Relaxed point defects in HfZr2Se6 (P-3m1)

Each is one defect in a periodic cell, named by the atoms that it adds and removes. Nearby atoms may have rearranged, and its site needn't be the most stable one. Unless it was free, the lattice is the bulk crystal's, which may come from another functional.

One interstitial Hf atom (Hf8Se42Zr14, charge +4), relaxed in r2SCAN+rVV10:
64
Lattice="7.5514 6.5397 0 9.4393 -3.2699 0 3.7757 0 -18.5739" pbc="T T T"
Se 9.439 -1.088 -17.031
Se 13.212 -1.09 -17.047
Se 7.549 2.19 -17.03
Se 11.323 2.185 -17.035
Se 15.102 2.186 -17.034
Se 18.88 2.184 -17.039
Se 13.211 5.454 -17.037
Se 11.297 -2.126 -14.091
Se 5.715 1.145 -14.083
Se 11.338 4.338 -14.074
Se 9.443 1.117 -14.045
Se 13.224 1.06 -14.036
Se 17.05 1.145 -14.007
Se 15.066 4.415 -14.029
Zr 3.781 0.028 -12.714
Zr 11.281 0.022 -12.483
Zr 7.573 0.062 -12.471
Zr 15.196 0.062 -12.495
Zr 9.47 3.243 -12.46
Zr 13.205 3.188 -12.502
Zr 16.915 3.371 -12.498
Se 5.618 -1.066 -10.87
Se 9.428 -1.062 -10.863
Se 13.222 -1.115 -10.86
Se 7.561 2.205 -10.863
Se 11.342 2.176 -10.861
Se 15.107 2.205 -10.883
Se 9.481 5.497 -10.872
Hf 3.778 0.018 -9.291
Se 11.374 -2.177 -7.712
Se 5.63 1.074 -7.714
Se 9.445 1.1 -7.704
Se 13.203 1.131 -7.72
Se 7.543 4.368 -7.728
Se 11.325 4.416 -7.723
Se 15.122 4.375 -7.723
Zr 7.635 -0.059 -6.085
Zr 11.342 0.113 -6.08
Zr 9.344 3.245 -6.095
Zr 16.966 3.238 -6.114
Zr 5.639 3.332 -6.124
Zr 13.27 3.287 -6.104
Zr 3.777 0.005 -5.872
Se 9.48 -1.118 -4.557
Se 7.496 2.163 -4.574
Se 11.323 2.247 -4.558
Se 5.701 -1.105 -4.498
Se 3.773 2.233 -4.51
Se 15.1 2.184 -4.536
Se 9.393 5.431 -4.506
Se 7.553 -2.163 -1.556
Se 9.441 1.106 -1.554
Se 13.222 1.105 -1.554
Se 7.555 4.371 -1.56
Se 1.895 1.107 -1.549
Se 5.664 1.107 -1.55
Se 11.331 4.38 -1.542
Hf 9.44 -3.263 -0.015
Hf 3.777 0.013 0.001
Hf 7.551 0.012 -0.009
Hf 11.325 0.014 -0.01
Hf 5.665 3.28 -0.007
Hf 9.442 3.278 -0.005
Hf 13.216 3.278 -0.006

One interstitial Hf atom (Hf8Se42Zr14, charge +2), relaxed in r2SCAN+rVV10:
64
Lattice="7.5514 6.5397 0 9.4393 -3.2699 0 3.7757 0 -18.5739" pbc="T T T"
Hf 13.217 3.268 -18.572
Se 9.435 -1.099 -17.034
Se 13.215 -1.094 -17.034
Se 7.546 2.175 -17.03
Se 11.324 2.174 -17.031
Se 15.101 2.174 -17.025
Se 18.875 2.172 -17.03
Se 13.216 5.445 -17.03
Se 11.303 -2.183 -14.029
Se 5.677 1.102 -14.003
Se 9.433 1.077 -13.994
Se 13.209 1.057 -13.977
Se 17.035 1.115 -13.983
Se 11.315 4.332 -14.021
Se 15.063 4.384 -13.983
Zr 3.774 -0.002 -12.533
Zr 15.193 0.033 -12.458
Zr 16.923 3.34 -12.453
Zr 7.558 0.039 -12.427
Zr 11.294 -0.024 -12.424
Zr 9.473 3.221 -12.426
Zr 13.194 3.194 -12.432
Se 5.661 -1.125 -10.793
Se 9.425 -1.091 -10.821
Se 13.204 -1.085 -10.805
Se 7.557 2.175 -10.821
Se 11.323 2.171 -10.821
Se 15.118 2.165 -10.843
Se 9.428 5.449 -10.809
Hf 3.777 -0.001 -9.288
Se 11.332 -2.141 -7.783
Se 5.682 1.09 -7.773
Se 13.233 1.099 -7.773
Se 7.544 4.365 -7.761
Se 11.348 4.351 -7.773
Se 15.119 4.353 -7.763
Se 9.429 1.099 -7.732
Zr 11.365 0.085 -6.151
Zr 16.986 3.23 -6.154
Zr 5.63 3.318 -6.155
Zr 13.253 3.285 -6.157
Zr 7.621 -0.079 -6.127
Zr 3.782 0.003 -6.051
Zr 9.349 3.238 -6.124
Se 5.686 -1.094 -4.555
Se 9.495 -1.112 -4.605
Se 7.509 2.149 -4.601
Se 3.794 2.202 -4.557
Se 11.335 2.22 -4.601
Se 15.116 2.188 -4.585
Se 9.433 5.44 -4.581
Se 7.556 -2.174 -1.543
Se 1.889 1.096 -1.546
Se 5.667 1.098 -1.547
Se 9.442 1.097 -1.549
Se 13.22 1.097 -1.55
Se 7.557 4.363 -1.545
Se 11.33 4.365 -1.545
Hf 3.778 0.003 -0.004
Hf 7.551 0.002 -0.002
Hf 11.329 0.003 -0.005
Hf 5.662 3.27 -0.001
Hf 13.215 3.267 -0.001
Hf 7.551 6.536 0.002

One interstitial Hf atom (Hf8Se42Zr14, charge +3, atomic moments summing to 0.6 μB), relaxed in r2SCAN+rVV10:
64
Lattice="7.5514 6.5397 0 9.4393 -3.2699 0 3.7757 0 -18.5739" pbc="T T T"
Se 9.436 -1.086 -17.036
Se 13.215 -1.085 -17.043
Se 7.548 2.188 -17.033
Se 11.324 2.185 -17.037
Se 15.103 2.184 -17.033
Se 18.877 2.183 -17.037
Se 13.213 5.456 -17.037
Se 11.299 -2.149 -14.061
Se 11.323 4.344 -14.06
Se 5.692 1.129 -14.044
Se 9.438 1.11 -14.02
Se 13.216 1.07 -14.004
Se 17.047 1.136 -14.001
Se 15.064 4.407 -14.005
Zr 3.777 0.016 -12.634
Zr 11.287 0.008 -12.456
Zr 7.568 0.059 -12.452
Zr 15.201 0.054 -12.482
Zr 13.195 3.203 -12.471
Zr 16.921 3.358 -12.478
Zr 9.475 3.244 -12.445
Se 15.107 2.194 -10.87
Se 5.64 -1.083 -10.836
Se 9.424 -1.072 -10.846
Se 13.214 -1.094 -10.842
Se 7.565 2.203 -10.845
Se 11.332 2.179 -10.843
Se 9.453 5.484 -10.838
Hf 3.778 0.017 -9.293
Se 11.356 -2.155 -7.748
Se 5.656 1.09 -7.749
Se 9.437 1.108 -7.717
Se 13.215 1.126 -7.739
Se 7.544 4.372 -7.742
Se 11.331 4.397 -7.744
Se 15.123 4.378 -7.741
Zr 7.625 -0.055 -6.106
Zr 11.349 0.102 -6.115
Zr 9.344 3.247 -6.105
Zr 16.976 3.245 -6.134
Zr 5.636 3.328 -6.141
Zr 13.261 3.3 -6.13
Zr 3.782 0.017 -5.952
Se 9.481 -1.104 -4.58
Se 7.501 2.165 -4.582
Se 11.332 2.236 -4.584
Se 15.106 2.193 -4.565
Se 5.697 -1.086 -4.521
Se 3.784 2.23 -4.529
Se 9.417 5.443 -4.545
Se 7.555 -2.162 -1.553
Se 1.891 1.107 -1.55
Se 5.666 1.108 -1.55
Se 9.442 1.107 -1.553
Se 13.22 1.109 -1.554
Se 7.556 4.373 -1.552
Se 11.332 4.378 -1.545
Hf 9.438 -3.262 -0.009
Hf 3.777 0.014 -0.005
Hf 7.551 0.011 -0.008
Hf 11.328 0.014 -0.01
Hf 5.663 3.281 -0.007
Hf 9.443 3.28 -0.003
Hf 13.217 3.279 -0.006

One interstitial Hf atom (Hf8Se42Zr14, charge +4), relaxed in HSE06:
64
Lattice="7.5514 6.5397 0 9.4393 -3.2699 0 3.7757 0 -18.5739" pbc="T T T"
Se 13.211 -1.088 -17.051
Se 9.441 -1.088 -17.038
Se 7.549 2.188 -17.038
Se 11.324 2.186 -17.04
Se 15.103 2.184 -17.041
Se 18.879 2.184 -17.045
Se 13.209 5.454 -17.045
Se 11.291 -2.133 -14.059
Se 5.717 1.144 -14.059
Se 11.337 4.34 -14.055
Se 13.221 1.048 -14.002
Se 9.446 1.123 -14.023
Se 17.064 1.141 -13.979
Se 15.056 4.426 -13.998
Zr 3.783 0.028 -12.717
Zr 11.274 0.016 -12.474
Zr 7.578 0.068 -12.461
Zr 15.205 0.06 -12.486
Zr 13.2 3.184 -12.495
Zr 16.902 3.366 -12.489
Zr 9.478 3.242 -12.447
Se 5.61 -1.06 -10.877
Se 9.425 -1.07 -10.875
Se 13.221 -1.123 -10.868
Se 7.567 2.207 -10.874
Se 11.347 2.162 -10.872
Se 15.096 2.199 -10.894
Se 9.488 5.511 -10.88
Hf 3.778 0.019 -9.293
Se 11.384 -2.176 -7.709
Se 5.621 1.065 -7.705
Se 9.448 1.104 -7.693
Se 13.2 1.136 -7.71
Se 7.541 4.37 -7.715
Se 11.324 4.428 -7.717
Se 15.125 4.373 -7.712
Zr 7.644 -0.063 -6.096
Zr 11.342 0.12 -6.09
Zr 9.339 3.243 -6.104
Zr 16.969 3.237 -6.125
Zr 5.636 3.334 -6.137
Zr 13.274 3.289 -6.114
Zr 3.773 0.007 -5.868
Se 9.488 -1.124 -4.585
Se 7.485 2.159 -4.605
Se 15.102 2.183 -4.562
Se 11.324 2.257 -4.586
Se 5.704 -1.104 -4.525
Se 3.772 2.238 -4.535
Se 9.39 5.427 -4.527
Se 7.557 4.374 -1.551
Se 7.552 -2.16 -1.55
Se 1.895 1.107 -1.543
Se 5.664 1.108 -1.542
Se 9.441 1.108 -1.547
Se 13.22 1.105 -1.546
Se 11.332 4.379 -1.538
Hf 9.439 -3.26 -0.014
Hf 3.777 0.011 0.001
Hf 7.551 0.013 -0.008
Hf 11.324 0.013 -0.009
Hf 5.665 3.281 -0.007
Hf 9.443 3.279 -0.004
Hf 13.217 3.279 -0.006

One interstitial Hf atom (Hf8Se42Zr14, charge +3, atomic moments summing to 0.6 μB), relaxed in HSE06:
64
Lattice="7.5514 6.5397 0 9.4393 -3.2699 0 3.7757 0 -18.5739" pbc="T T T"
Se 9.438 -1.086 -17.042
Se 13.214 -1.084 -17.046
Se 7.548 2.187 -17.042
Se 11.324 2.185 -17.042
Se 15.102 2.184 -17.041
Se 18.878 2.185 -17.042
Se 13.213 5.456 -17.043
Se 11.302 -2.148 -14.033
Se 5.694 1.129 -14.019
Se 9.44 1.106 -14.005
Se 13.213 1.053 -13.984
Se 17.054 1.14 -13.968
Se 11.325 4.35 -14.023
Se 15.054 4.416 -13.977
Zr 3.779 0.022 -12.611
Zr 15.199 0.053 -12.47
Zr 13.194 3.188 -12.463
Zr 16.915 3.366 -12.468
Zr 11.282 0.006 -12.445
Zr 7.571 0.063 -12.44
Zr 9.475 3.234 -12.435
Se 9.425 -1.07 -10.85
Se 7.56 2.2 -10.852
Se 15.108 2.19 -10.878
Se 5.632 -1.089 -10.84
Se 13.207 -1.095 -10.837
Se 11.332 2.174 -10.848
Se 9.458 5.484 -10.844
Hf 3.777 0.016 -9.288
Se 11.359 -2.145 -7.746
Se 5.653 1.09 -7.742
Se 9.435 1.114 -7.709
Se 13.215 1.127 -7.736
Se 7.547 4.374 -7.735
Se 11.341 4.394 -7.749
Se 15.12 4.374 -7.736
Zr 5.633 3.34 -6.15
Zr 7.632 -0.064 -6.116
Zr 11.35 0.114 -6.124
Zr 9.346 3.249 -6.116
Zr 16.975 3.24 -6.146
Zr 13.265 3.298 -6.14
Zr 3.778 0.011 -5.98
Se 5.693 -1.087 -4.552
Se 9.493 -1.114 -4.606
Se 3.784 2.224 -4.564
Se 7.494 2.162 -4.617
Se 11.334 2.25 -4.603
Se 15.107 2.198 -4.58
Se 9.415 5.445 -4.571
Se 7.554 -2.16 -1.545
Se 1.892 1.107 -1.544
Se 5.667 1.11 -1.544
Se 9.442 1.109 -1.547
Se 13.219 1.108 -1.546
Se 7.556 4.377 -1.546
Se 11.331 4.378 -1.541
Hf 9.439 -3.259 -0.008
Hf 3.778 0.013 -0.006
Hf 7.552 0.013 -0.008
Hf 11.327 0.013 -0.01
Hf 5.664 3.282 -0.007
Hf 9.441 3.28 -0.004
Hf 13.216 3.28 -0.006

One interstitial Hf atom (Hf8Se42Zr14, charge +2), relaxed in HSE06:
64
Lattice="7.5514 6.5397 0 9.4393 -3.2699 0 3.7757 0 -18.5739" pbc="T T T"
Se 9.436 -1.098 -17.042
Se 13.215 -1.094 -17.042
Se 7.548 2.173 -17.041
Se 11.325 2.173 -17.038
Se 15.101 2.173 -17.035
Se 18.875 2.172 -17.037
Se 13.216 5.444 -17.038
Se 11.314 -2.182 -14
Se 13.205 1.042 -13.958
Se 5.666 1.094 -13.964
Se 9.437 1.078 -13.981
Se 17.045 1.122 -13.954
Se 11.318 4.345 -13.986
Se 15.049 4.392 -13.954
Zr 3.768 -0.002 -12.48
Zr 15.192 0.033 -12.451
Zr 7.562 0.046 -12.416
Zr 11.29 -0.025 -12.416
Zr 9.476 3.217 -12.419
Zr 13.187 3.181 -12.424
Zr 16.923 3.348 -12.448
Se 15.121 2.164 -10.856
Se 5.658 -1.135 -10.797
Se 9.427 -1.091 -10.827
Se 13.195 -1.078 -10.799
Se 7.555 2.177 -10.829
Se 11.315 2.167 -10.825
Se 9.42 5.443 -10.803
Hf 3.778 -0.001 -9.291
Se 11.338 -2.139 -7.786
Se 5.685 1.097 -7.779
Se 13.228 1.101 -7.76
Se 11.355 4.349 -7.784
Se 7.552 4.356 -7.75
Se 15.12 4.362 -7.751
Se 9.427 1.104 -7.723
Zr 11.363 0.083 -6.159
Zr 16.986 3.22 -6.165
Zr 5.625 3.324 -6.161
Zr 13.257 3.292 -6.164
Zr 7.62 -0.075 -6.133
Zr 3.788 0 -6.101
Zr 9.359 3.237 -6.132
Se 5.682 -1.092 -4.579
Se 9.494 -1.123 -4.631
Se 3.79 2.193 -4.59
Se 7.502 2.154 -4.629
Se 11.343 2.22 -4.624
Se 15.111 2.191 -4.597
Se 9.442 5.443 -4.615
Se 7.556 -2.173 -1.536
Se 1.889 1.096 -1.54
Se 5.667 1.099 -1.54
Se 9.443 1.097 -1.542
Se 13.219 1.097 -1.543
Se 7.557 4.365 -1.538
Se 11.329 4.364 -1.539
Hf 3.777 0.001 -0.006
Hf 7.551 0.002 -0.003
Hf 11.329 0.002 -0.006
Hf 5.663 3.271 -0.002
Hf 9.441 3.269 0.001
Hf 13.215 3.267 -0.002
Hf 7.551 6.538 0.002

One interstitial Se atom (Hf7Se43Zr14, charge -2), loosely relaxed in r2SCAN+rVV10:
64
Lattice="7.5514 6.5397 0 9.4393 -3.2699 0 3.7757 0 -18.5739" pbc="T T T"
Se 7.543 2.22 -17.282
Se 9.416 -1.056 -17.096
Se 13.225 -1.055 -17.11
Se 11.301 2.216 -17.11
Se 15.098 2.185 -17.115
Se 18.877 2.184 -17.103
Se 13.226 5.493 -17.114
Se 7.57 1.973 -14.271
Se 9.955 0.816 -13.875
Se 5.128 0.883 -13.898
Se 17.005 1.563 -13.898
Se 15.093 4.379 -13.887
Se 13.215 1.089 -13.814
Se 11.332 4.361 -13.835
Se 11.334 -2.165 -13.623
Zr 15.228 -0.094 -12.584
Zr 9.362 3.173 -12.56
Zr 7.563 0.048 -12.509
Zr 13.244 3.244 -12.271
Zr 3.72 -0.088 -11.997
Zr 17.019 3.313 -12.042
Zr 11.4 -0.044 -11.944
Se 7.548 2.177 -10.782
Se 5.785 -1.107 -10.701
Se 15.068 2.067 -10.744
Se 11.287 2.282 -10.7
Se 13.413 -1.101 -10.631
Se 9.325 -0.976 -10.601
Se 9.352 5.27 -10.63
Se 11.327 -2.185 -7.738
Se 5.674 1.088 -7.737
Se 9.436 1.091 -7.73
Se 13.218 1.085 -7.731
Se 7.546 4.347 -7.733
Se 15.101 4.346 -7.728
Se 11.333 4.353 -7.738
Zr 3.786 -0.007 -6.18
Zr 7.551 -0.007 -6.168
Zr 11.328 -0.001 -6.174
Zr 5.662 3.266 -6.164
Zr 9.439 3.268 -6.169
Zr 13.212 3.265 -6.167
Zr 16.99 3.257 -6.169
Se 5.666 -1.103 -4.586
Se 9.442 -1.105 -4.593
Se 3.774 2.165 -4.592
Se 7.556 2.168 -4.589
Se 11.322 2.168 -4.589
Se 15.102 2.171 -4.584
Se 9.448 5.442 -4.595
Se 13.211 1.166 -1.651
Se 7.547 -2.143 -1.611
Se 1.854 1.103 -1.648
Se 5.692 1.106 -1.65
Se 9.406 1.138 -1.626
Se 7.573 4.408 -1.629
Se 11.325 4.368 -1.623
Hf 9.428 -3.237 -0.063
Hf 3.777 0.012 -0.134
Hf 7.539 0.022 -0.057
Hf 11.306 0.038 -0.146
Hf 5.674 3.31 -0.143
Hf 9.434 3.298 -0.051
Hf 13.222 3.299 -0.056

One interstitial Se atom (Hf7Se43Zr14), relaxed in r2SCAN+rVV10:
64
Lattice="7.5514 6.5397 0 9.4393 -3.2699 0 3.7757 0 -18.5739" pbc="T T T"
Se 7.446 2.059 -17.236
Se 14.993 2.069 -17.236
Se 18.795 2.078 -17.153
Se 13.137 5.341 -17.152
Se 9.348 -1.204 -17.143
Se 13.15 -1.18 -17.144
Se 11.24 2.092 -17.143
Se 16.402 2.056 -14.298
Se 8.113 3.268 -14.276
Se 5.66 0.993 -13.912
Se 13.164 1.153 -13.892
Se 11.413 -2.16 -13.783
Se 9.582 0.927 -13.769
Se 11.402 4.339 -13.779
Se 15.069 4.528 -13.816
Zr 15.361 0.114 -12.664
Zr 3.859 0.049 -12.244
Zr 11.543 0.004 -12.198
Zr 7.606 0.058 -12.178
Zr 13.309 3.322 -12.225
Zr 9.661 3.196 -12.108
Zr 17.055 3.454 -12.119
Se 13.45 -1.064 -10.762
Se 15.206 2.107 -10.77
Se 7.532 2.29 -10.744
Se 9.45 5.427 -10.722
Se 5.712 -1.098 -10.626
Se 9.46 -0.995 -10.591
Se 11.491 2.128 -10.584
Se 11.348 -2.199 -7.76
Se 5.675 1.077 -7.753
Se 7.56 4.341 -7.758
Se 11.335 4.344 -7.754
Se 15.112 4.336 -7.757
Se 9.443 1.076 -7.747
Se 13.233 1.073 -7.746
Zr 3.787 -0.025 -6.183
Zr 7.549 -0.029 -6.184
Zr 11.333 -0.025 -6.184
Zr 5.676 3.246 -6.177
Zr 13.22 3.25 -6.181
Zr 16.999 3.246 -6.193
Zr 9.441 3.253 -6.184
Se 5.662 -1.123 -4.607
Se 9.438 -1.124 -4.621
Se 3.776 2.146 -4.617
Se 7.556 2.143 -4.613
Se 11.323 2.148 -4.62
Se 15.103 2.155 -4.617
Se 9.439 5.423 -4.616
Se 7.485 -2.26 -1.655
Se 1.8 0.98 -1.688
Se 5.599 0.992 -1.664
Se 9.331 0.997 -1.682
Se 13.149 1.006 -1.686
Se 7.469 4.287 -1.672
Se 11.251 4.263 -1.686
Hf 11.233 -0.101 -0.186
Hf 3.697 -0.116 -0.147
Hf 7.47 -0.093 -0.096
Hf 5.586 3.174 -0.14
Hf 9.344 3.183 -0.147
Hf 13.14 3.176 -0.143
Hf 7.474 6.451 -0.106

One interstitial Se atom (Hf7Se43Zr14, charge +2), relaxed in r2SCAN+rVV10:
64
Lattice="7.5514 6.5397 0 9.4393 -3.2699 0 3.7757 0 -18.5739" pbc="T T T"
Se 9.426 -1.113 -17.045
Se 13.197 -1.104 -17.044
Se 7.547 2.16 -17.041
Se 11.317 2.153 -17.04
Se 15.09 2.158 -17.041
Se 18.866 2.156 -17.046
Se 13.203 5.429 -17.042
Se 11.062 -2.238 -14.114
Se 5.455 1.009 -14.104
Se 9.21 0.959 -14.088
Se 16.743 0.967 -14.115
Se 11.125 4.2 -14.113
Se 14.806 4.273 -14.069
Se 12.973 0.948 -14.039
Zr 3.513 -0.128 -12.688
Zr 16.713 3.171 -12.56
Zr 7.331 -0.089 -12.517
Zr 11.051 -0.104 -12.478
Zr 14.922 -0.092 -12.513
Zr 12.978 3.101 -12.48
Zr 9.202 3.151 -12.533
Se 9.144 5.321 -11.062
Se 12.994 -1.262 -10.922
Se 9.178 -1.219 -10.92
Se 7.325 2.072 -10.919
Se 11.074 2.059 -10.902
Se 14.879 2.067 -10.907
Se 12.937 5.364 -10.932
Se 3.603 -0.069 -8.976
Se 11.523 4.287 -7.751
Se 11.377 -2.004 -7.727
Se 13.469 1.253 -7.658
Se 7.843 -2.062 -7.609
Se 9.69 1.207 -7.609
Se 6.16 1.312 -7.633
Se 7.829 4.521 -7.631
Zr 4.116 0.181 -6.275
Zr 5.912 3.386 -6.082
Zr 7.859 0.091 -5.973
Zr 11.607 0.245 -6.035
Zr 9.592 3.398 -5.979
Zr 13.552 3.414 -6.043
Zr 17.2 3.336 -5.937
Se 4.031 2.242 -4.576
Se 9.796 5.614 -4.555
Se 5.846 -0.953 -4.545
Se 9.773 -0.974 -4.467
Se 11.601 2.344 -4.491
Se 7.777 2.31 -4.43
Se 15.329 2.295 -4.435
Se 5.659 1.084 -1.555
Se 13.216 1.078 -1.551
Se 7.551 -2.184 -1.548
Se 1.893 1.082 -1.542
Se 9.444 1.085 -1.544
Se 7.555 4.357 -1.543
Se 11.325 4.357 -1.545
Hf 3.768 -0.013 -0.002
Hf 7.54 -0.009 -0.012
Hf 11.321 -0.017 -0.001
Hf 5.663 3.254 -0.008
Hf 9.436 3.26 -0.001
Hf 13.208 3.255 -0.009
Hf 7.547 6.533 -0.004

One interstitial Se atom (Hf7Se43Zr14, charge +1, atomic moments summing to 0.7 μB), loosely relaxed in r2SCAN+rVV10:
64
Lattice="7.5514 6.5397 0 9.4393 -3.2699 0 3.7757 0 -18.5739" pbc="T T T"
Se 9.433 -1.108 -17.044
Se 13.207 -1.104 -17.043
Se 7.543 2.167 -17.043
Se 11.315 2.166 -17.038
Se 15.098 2.169 -17.042
Se 18.866 2.165 -17.04
Se 13.207 5.44 -17.045
Se 11.133 -2.234 -14.082
Se 5.495 1.021 -14.074
Se 9.253 0.989 -14.078
Se 13.031 1.01 -14.058
Se 16.785 0.995 -14.097
Se 11.16 4.258 -14.086
Se 14.889 4.291 -14.072
Zr 3.579 -0.093 -12.597
Zr 7.369 -0.081 -12.492
Zr 11.13 -0.074 -12.484
Zr 14.926 -0.071 -12.497
Zr 9.241 3.171 -12.535
Zr 13.026 3.16 -12.478
Zr 16.771 3.188 -12.545
Se 9.194 5.336 -11.027
Se 9.244 -1.191 -10.92
Se 13.028 -1.185 -10.942
Se 7.369 2.099 -10.918
Se 11.123 2.094 -10.909
Se 14.922 2.096 -10.903
Se 13.017 5.368 -10.934
Se 3.417 -0.155 -8.705
Se 11.252 -1.876 -7.762
Se 13.433 1.194 -7.68
Se 6.064 1.263 -7.686
Se 11.57 4.128 -7.747
Se 7.803 4.486 -7.682
Se 7.754 -2.083 -7.647
Se 9.638 1.176 -7.649
Zr 4.055 0.13 -6.218
Zr 5.871 3.356 -6.132
Zr 7.796 0.084 -6.032
Zr 11.587 0.2 -6.025
Zr 9.578 3.331 -6.034
Zr 17.155 3.318 -6.017
Zr 13.504 3.384 -6.032
Se 4.01 2.243 -4.555
Se 9.724 5.58 -4.6
Se 5.838 -0.978 -4.531
Se 9.693 -1.01 -4.507
Se 15.319 2.244 -4.471
Se 7.731 2.278 -4.476
Se 11.544 2.32 -4.483
Se 7.556 -2.173 -1.551
Se 13.221 1.087 -1.552
Se 1.892 1.089 -1.542
Se 5.673 1.095 -1.547
Se 9.444 1.091 -1.549
Se 7.559 4.359 -1.544
Se 11.328 4.361 -1.545
Hf 3.778 -0.005 -0.006
Hf 7.549 -0.004 -0.005
Hf 11.325 -0.005 -0.004
Hf 5.662 3.264 -0.005
Hf 9.437 3.261 0
Hf 13.215 3.261 -0.01
Hf 7.544 6.532 -0.004

One interstitial Se atom (Hf7Se43Zr14, charge +2), relaxed in HSE06:
64
Lattice="7.5514 6.5397 0 9.4393 -3.2699 0 3.7757 0 -18.5739" pbc="T T T"
Se 9.425 -1.112 -17.057
Se 13.202 -1.104 -17.052
Se 7.547 2.161 -17.05
Se 11.317 2.158 -17.053
Se 15.089 2.159 -17.052
Se 18.869 2.16 -17.05
Se 13.202 5.431 -17.047
Se 11.074 -2.239 -14.087
Se 9.212 0.95 -14.054
Se 5.457 1.004 -14.077
Se 16.741 0.963 -14.083
Se 11.13 4.202 -14.083
Se 12.98 0.942 -13.995
Se 14.805 4.273 -14.034
Zr 3.52 -0.13 -12.666
Zr 16.721 3.171 -12.559
Zr 7.326 -0.088 -12.495
Zr 11.052 -0.111 -12.457
Zr 14.923 -0.107 -12.489
Zr 9.204 3.147 -12.532
Zr 12.975 3.1 -12.46
Se 9.151 5.316 -11.066
Se 12.994 -1.269 -10.912
Se 9.175 -1.225 -10.921
Se 7.338 2.069 -10.913
Se 11.071 2.054 -10.903
Se 14.887 2.064 -10.918
Se 12.936 5.361 -10.925
Se 3.59 -0.081 -8.964
Se 11.493 4.314 -7.765
Se 11.387 -2.029 -7.738
Se 13.469 1.263 -7.669
Se 7.851 -2.06 -7.603
Se 9.69 1.214 -7.604
Se 6.158 1.311 -7.63
Se 7.812 4.521 -7.624
Zr 4.118 0.187 -6.279
Zr 11.615 0.268 -6.054
Zr 5.9 3.382 -6.092
Zr 13.559 3.412 -6.069
Zr 7.864 0.091 -5.984
Zr 9.577 3.402 -5.99
Zr 17.206 3.329 -5.947
Se 5.842 -0.957 -4.581
Se 4.02 2.243 -4.6
Se 9.795 5.613 -4.575
Se 9.791 -0.968 -4.51
Se 7.771 2.314 -4.458
Se 15.325 2.299 -4.469
Se 11.599 2.36 -4.529
Se 7.551 -2.185 -1.543
Se 1.888 1.084 -1.54
Se 5.658 1.087 -1.542
Se 9.444 1.087 -1.537
Se 13.213 1.079 -1.55
Se 7.552 4.359 -1.54
Se 11.329 4.356 -1.539
Hf 3.763 -0.012 -0.004
Hf 7.543 -0.012 -0.01
Hf 11.323 -0.016 -0.004
Hf 5.66 3.261 -0.008
Hf 9.435 3.263 -0.003
Hf 13.211 3.252 -0.009
Hf 7.547 6.532 -0.003

One interstitial Se atom (Hf7Se43Zr14, charge +1, atomic moments summing to 0.7 μB), relaxed in HSE06:
64
Lattice="7.5514 6.5397 0 9.4393 -3.2699 0 3.7757 0 -18.5739" pbc="T T T"
Se 9.434 -1.105 -17.053
Se 13.21 -1.1 -17.052
Se 7.546 2.169 -17.051
Se 15.097 2.168 -17.051
Se 13.21 5.436 -17.054
Se 11.324 2.165 -17.047
Se 18.872 2.168 -17.047
Se 11.136 -2.226 -14.085
Se 5.505 1.029 -14.068
Se 9.258 0.99 -14.074
Se 16.794 0.998 -14.092
Se 11.172 4.259 -14.085
Se 14.889 4.299 -14.061
Se 13.037 1.01 -14.042
Zr 3.583 -0.09 -12.607
Zr 16.78 3.191 -12.557
Zr 7.373 -0.076 -12.492
Zr 11.134 -0.076 -12.488
Zr 14.934 -0.07 -12.497
Zr 9.25 3.171 -12.547
Zr 13.03 3.167 -12.479
Se 13.034 -1.201 -10.953
Se 9.208 5.341 -11.047
Se 9.246 -1.194 -10.94
Se 7.38 2.102 -10.937
Se 11.125 2.092 -10.93
Se 14.931 2.102 -10.928
Se 13.004 5.377 -10.946
Se 3.408 -0.156 -8.697
Se 11.245 -1.893 -7.749
Se 13.425 1.192 -7.655
Se 6.064 1.254 -7.658
Se 11.553 4.134 -7.746
Se 7.755 -2.092 -7.61
Se 9.626 1.179 -7.617
Se 7.797 4.498 -7.645
Zr 4.047 0.122 -6.221
Zr 5.871 3.355 -6.126
Zr 7.798 0.073 -6.015
Zr 11.58 0.203 -6.024
Zr 9.572 3.333 -6.025
Zr 17.147 3.317 -5.996
Zr 13.487 3.378 -6.031
Se 4.003 2.233 -4.579
Se 9.73 5.586 -4.608
Se 5.816 -0.986 -4.545
Se 9.707 -1.009 -4.506
Se 15.308 2.238 -4.481
Se 7.733 2.268 -4.482
Se 11.529 2.322 -4.486
Se 7.554 -2.177 -1.545
Se 1.891 1.091 -1.539
Se 5.667 1.095 -1.545
Se 9.443 1.091 -1.545
Se 13.221 1.089 -1.545
Se 7.557 4.362 -1.541
Se 11.33 4.363 -1.54
Hf 3.776 -0.004 -0.007
Hf 7.548 -0.005 -0.008
Hf 11.326 -0.005 -0.007
Hf 5.665 3.265 -0.004
Hf 9.439 3.262 -0.005
Hf 13.215 3.262 -0.008
Hf 7.548 6.534 -0.005
